Relaxed structures from a DFT study of CH3C(C)CH2 adsorbed on Rh(111)

They can include metastable forms and reference structures, such as a clean host or a free molecule. Learned potentials proposed many of the starting structures, and made any amorphous part.

A slab (C4H5Rh64), relaxed in rev-vdW-DF2 with the first 32 atoms held:
73
Lattice="10.7803 0 0 -5.3901 9.336 0 0 0 25" pbc="T T F"
Rh 0 1.556 6
Rh 2.695 1.556 6
Rh 5.39 1.556 6
Rh 8.085 1.556 6
Rh -1.347 3.89 6
Rh 1.347 3.89 6
Rh 4.043 3.89 6
Rh 6.738 3.89 6
Rh -2.695 6.224 6
Rh 0 6.224 6
Rh 2.695 6.224 6
Rh 5.39 6.224 6
Rh -4.043 8.558 6
Rh -1.348 8.558 6
Rh 1.348 8.558 6
Rh 4.043 8.558 6
Rh 1.347 0.778 8.2
Rh 4.043 0.778 8.2
Rh 6.738 0.778 8.2
Rh 9.433 0.778 8.2
Rh 0 3.112 8.2
Rh 2.695 3.112 8.2
Rh 5.39 3.112 8.2
Rh 8.085 3.112 8.2
Rh -1.347 5.446 8.2
Rh 1.347 5.446 8.2
Rh 4.043 5.446 8.2
Rh 6.738 5.446 8.2
Rh -2.695 7.78 8.2
Rh 0 7.78 8.2
Rh 2.695 7.78 8.2
Rh 5.39 7.78 8.2
Rh -2.697 4.676 10.346
Rh 5.389 0.005 10.364
Rh 8.088 0.003 10.366
Rh 10.775 0.002 10.373
Rh 1.338 2.337 10.364
Rh 4.041 2.339 10.364
Rh 6.736 2.348 10.38
Rh -1.357 2.353 10.376
Rh -0.013 4.67 10.37
Rh 2.69 4.669 10.369
Rh 5.384 4.681 10.375
Rh -1.338 6.998 10.354
Rh 1.351 7.001 10.366
Rh 4.051 6.996 10.377
Rh 6.724 6.989 10.379
Rh -2.701 9.332 10.365
Rh 5.374 1.544 12.53
Rh 8.08 1.52 12.526
Rh -0.013 1.57 12.542
Rh 2.684 1.555 12.533
Rh 1.322 3.892 12.543
Rh 3.998 3.877 12.527
Rh 0.034 6.249 12.527
Rh 2.693 6.223 12.535
Rh -4.05 8.578 12.534
Rh -1.347 8.568 12.535
Rh 1.348 8.561 12.532
Rh 4.049 8.553 12.535
Rh 6.678 3.867 12.56
Rh -2.681 6.309 12.564
Rh -1.337 3.884 12.675
Rh 5.375 6.211 12.712
C -2.726 4.761 13.774
C 6.93 4.561 14.638
C 5.941 5.675 14.694
H 6.359 6.631 15.05
H 5.032 5.402 15.249
H 7.587 2.662 15.444
C 6.884 3.473 15.677
H 5.869 3.053 15.753
H 7.147 3.896 16.663

A slab (C4H5Rh64), relaxed in rev-vdW-DF2 with the first 32 atoms held:
73
Lattice="10.7803 0 0 -5.3901 9.336 0 0 0 25" pbc="T T F"
Rh 0 1.556 6
Rh 2.695 1.556 6
Rh 5.39 1.556 6
Rh 8.085 1.556 6
Rh -1.347 3.89 6
Rh 1.347 3.89 6
Rh 4.043 3.89 6
Rh 6.738 3.89 6
Rh -2.695 6.224 6
Rh 0 6.224 6
Rh 2.695 6.224 6
Rh 5.39 6.224 6
Rh -4.043 8.558 6
Rh -1.348 8.558 6
Rh 1.348 8.558 6
Rh 4.043 8.558 6
Rh 1.347 0.778 8.2
Rh 4.043 0.778 8.2
Rh 6.738 0.778 8.2
Rh 9.433 0.778 8.2
Rh 0 3.112 8.2
Rh 2.695 3.112 8.2
Rh 5.39 3.112 8.2
Rh 8.085 3.112 8.2
Rh -1.347 5.446 8.2
Rh 1.347 5.446 8.2
Rh 4.043 5.446 8.2
Rh 6.738 5.446 8.2
Rh -2.695 7.78 8.2
Rh 0 7.78 8.2
Rh 2.695 7.78 8.2
Rh 5.39 7.78 8.2
Rh 6.727 7.016 10.339
Rh 0.004 0.009 10.369
Rh 8.079 0.008 10.367
Rh -1.348 2.344 10.374
Rh 1.345 2.334 10.372
Rh 4.038 2.328 10.363
Rh 6.734 2.332 10.37
Rh -2.695 4.672 10.37
Rh -0.013 4.669 10.374
Rh 2.686 4.672 10.364
Rh 5.389 4.669 10.363
Rh -1.36 7.006 10.365
Rh 1.34 7.005 10.369
Rh 4.038 7.012 10.364
Rh -2.685 9.325 10.38
Rh -0.017 9.322 10.384
Rh 2.698 1.545 12.535
Rh 5.386 1.549 12.534
Rh -0.006 1.578 12.539
Rh 8.096 1.584 12.534
Rh 1.387 3.868 12.537
Rh 4.039 3.892 12.525
Rh 6.689 3.862 12.539
Rh 2.706 6.229 12.526
Rh 5.386 6.227 12.528
Rh -4.05 8.552 12.524
Rh 1.378 8.574 12.524
Rh 4.048 8.571 12.531
Rh -2.766 6.212 12.583
Rh 0.053 6.257 12.578
Rh -1.343 3.892 12.698
Rh -1.334 8.561 12.713
C -1.418 5.523 13.823
C -0.667 6.401 14.659
C -1.129 7.819 14.699
H -2.166 7.941 15.053
H -0.437 8.474 15.248
H 0.649 4.889 15.478
C 0.311 5.911 15.695
H 1.188 6.574 15.745
H -0.174 5.92 16.687

A slab (C4H5Rh64), relaxed in rev-vdW-DF2 with the first 32 atoms held:
73
Lattice="10.7803 0 0 -5.3901 9.336 0 0 0 25" pbc="T T F"
Rh 0 1.556 6
Rh 2.695 1.556 6
Rh 5.39 1.556 6
Rh 8.085 1.556 6
Rh -1.347 3.89 6
Rh 1.347 3.89 6
Rh 4.043 3.89 6
Rh 6.738 3.89 6
Rh -2.695 6.224 6
Rh 0 6.224 6
Rh 2.695 6.224 6
Rh 5.39 6.224 6
Rh -4.043 8.558 6
Rh -1.348 8.558 6
Rh 1.348 8.558 6
Rh 4.043 8.558 6
Rh 1.347 0.778 8.2
Rh 4.043 0.778 8.2
Rh 6.738 0.778 8.2
Rh 9.433 0.778 8.2
Rh 0 3.112 8.2
Rh 2.695 3.112 8.2
Rh 5.39 3.112 8.2
Rh 8.085 3.112 8.2
Rh -1.347 5.446 8.2
Rh 1.347 5.446 8.2
Rh 4.043 5.446 8.2
Rh 6.738 5.446 8.2
Rh -2.695 7.78 8.2
Rh 0 7.78 8.2
Rh 2.695 7.78 8.2
Rh 5.39 7.78 8.2
Rh 2.69 0.011 10.361
Rh 5.386 0.003 10.369
Rh 10.774 0.008 10.364
Rh 4.03 2.346 10.364
Rh 6.729 2.337 10.361
Rh 9.429 2.335 10.361
Rh 1.345 2.358 10.399
Rh 0 4.663 10.379
Rh 2.687 4.671 10.367
Rh 5.381 4.676 10.358
Rh 8.083 4.668 10.367
Rh -1.341 6.999 10.362
Rh 1.349 6.992 10.368
Rh 4.043 6.996 10.364
Rh 6.728 7.003 10.36
Rh 2.689 9.334 10.364
Rh -0.024 1.537 12.529
Rh 2.692 1.522 12.526
Rh 5.386 1.553 12.536
Rh 8.071 1.551 12.528
Rh -1.396 3.881 12.527
Rh 6.733 3.891 12.537
Rh -2.711 6.234 12.527
Rh 5.419 6.248 12.528
Rh -0.057 6.26 12.525
Rh -4.048 8.565 12.526
Rh -1.357 8.565 12.527
Rh 1.344 8.562 12.536
Rh 4.031 8.559 12.538
Rh 4.115 3.862 12.604
Rh 2.702 6.279 12.613
Rh 1.265 3.867 12.742
C 2.845 4.726 13.802
H 0.456 5.673 14.709
C 1.983 4.111 14.777
C 0.636 4.587 14.751
H 3.287 2.453 15.249
H -0.13 4.019 15.286
C 2.422 2.987 15.67
H 1.601 2.274 15.837
H 2.717 3.403 16.648

A slab (C4H5Rh64), relaxed in rev-vdW-DF2 with the first 32 atoms held:
73
Lattice="10.7803 0 0 -5.3901 9.336 0 0 0 25" pbc="T T F"
Rh 0 1.556 6
Rh 2.695 1.556 6
Rh 5.39 1.556 6
Rh 8.085 1.556 6
Rh -1.347 3.89 6
Rh 1.347 3.89 6
Rh 4.043 3.89 6
Rh 6.738 3.89 6
Rh -2.695 6.224 6
Rh 0 6.224 6
Rh 2.695 6.224 6
Rh 5.39 6.224 6
Rh -4.043 8.558 6
Rh -1.348 8.558 6
Rh 1.348 8.558 6
Rh 4.043 8.558 6
Rh 1.347 0.778 8.2
Rh 4.043 0.778 8.2
Rh 6.738 0.778 8.2
Rh 9.433 0.778 8.2
Rh 0 3.112 8.2
Rh 2.695 3.112 8.2
Rh 5.39 3.112 8.2
Rh 8.085 3.112 8.2
Rh -1.347 5.446 8.2
Rh 1.347 5.446 8.2
Rh 4.043 5.446 8.2
Rh 6.738 5.446 8.2
Rh -2.695 7.78 8.2
Rh 0 7.78 8.2
Rh 2.695 7.78 8.2
Rh 5.39 7.78 8.2
Rh 2.691 0.001 10.361
Rh 5.388 0.024 10.399
Rh 8.072 0.012 10.364
Rh 10.771 0.003 10.361
Rh 1.345 2.334 10.367
Rh 4.043 2.329 10.379
Rh 6.729 2.337 10.367
Rh 9.424 2.342 10.358
Rh -0.01 4.669 10.36
Rh 2.702 4.665 10.362
Rh 5.391 4.657 10.368
Rh 8.086 4.662 10.365
Rh -1.354 7.01 10.364
Rh 1.342 7.013 10.361
Rh 4.038 7.005 10.369
Rh 6.732 7 10.364
Rh 2.647 1.547 12.527
Rh -0.005 1.558 12.537
Rh -1.319 3.914 12.528
Rh 1.332 3.9 12.527
Rh 3.985 3.926 12.525
Rh -2.707 6.225 12.538
Rh -0.006 6.231 12.526
Rh 2.685 6.231 12.527
Rh 5.386 6.228 12.536
Rh -1.372 8.539 12.529
Rh 1.344 8.524 12.525
Rh -4.057 8.553 12.528
Rh 4.038 8.556 12.536
Rh 8.156 1.528 12.605
Rh 6.744 3.945 12.613
Rh 5.308 1.533 12.742
C 6.887 2.392 13.803
H 4.495 3.336 14.71
C 6.025 1.777 14.778
C 4.676 2.251 14.75
H 7.347 0.14 15.268
H 3.911 1.68 15.284
C 6.462 0.653 15.672
H 0.26 9.259 15.808
H 6.72 1.064 16.663
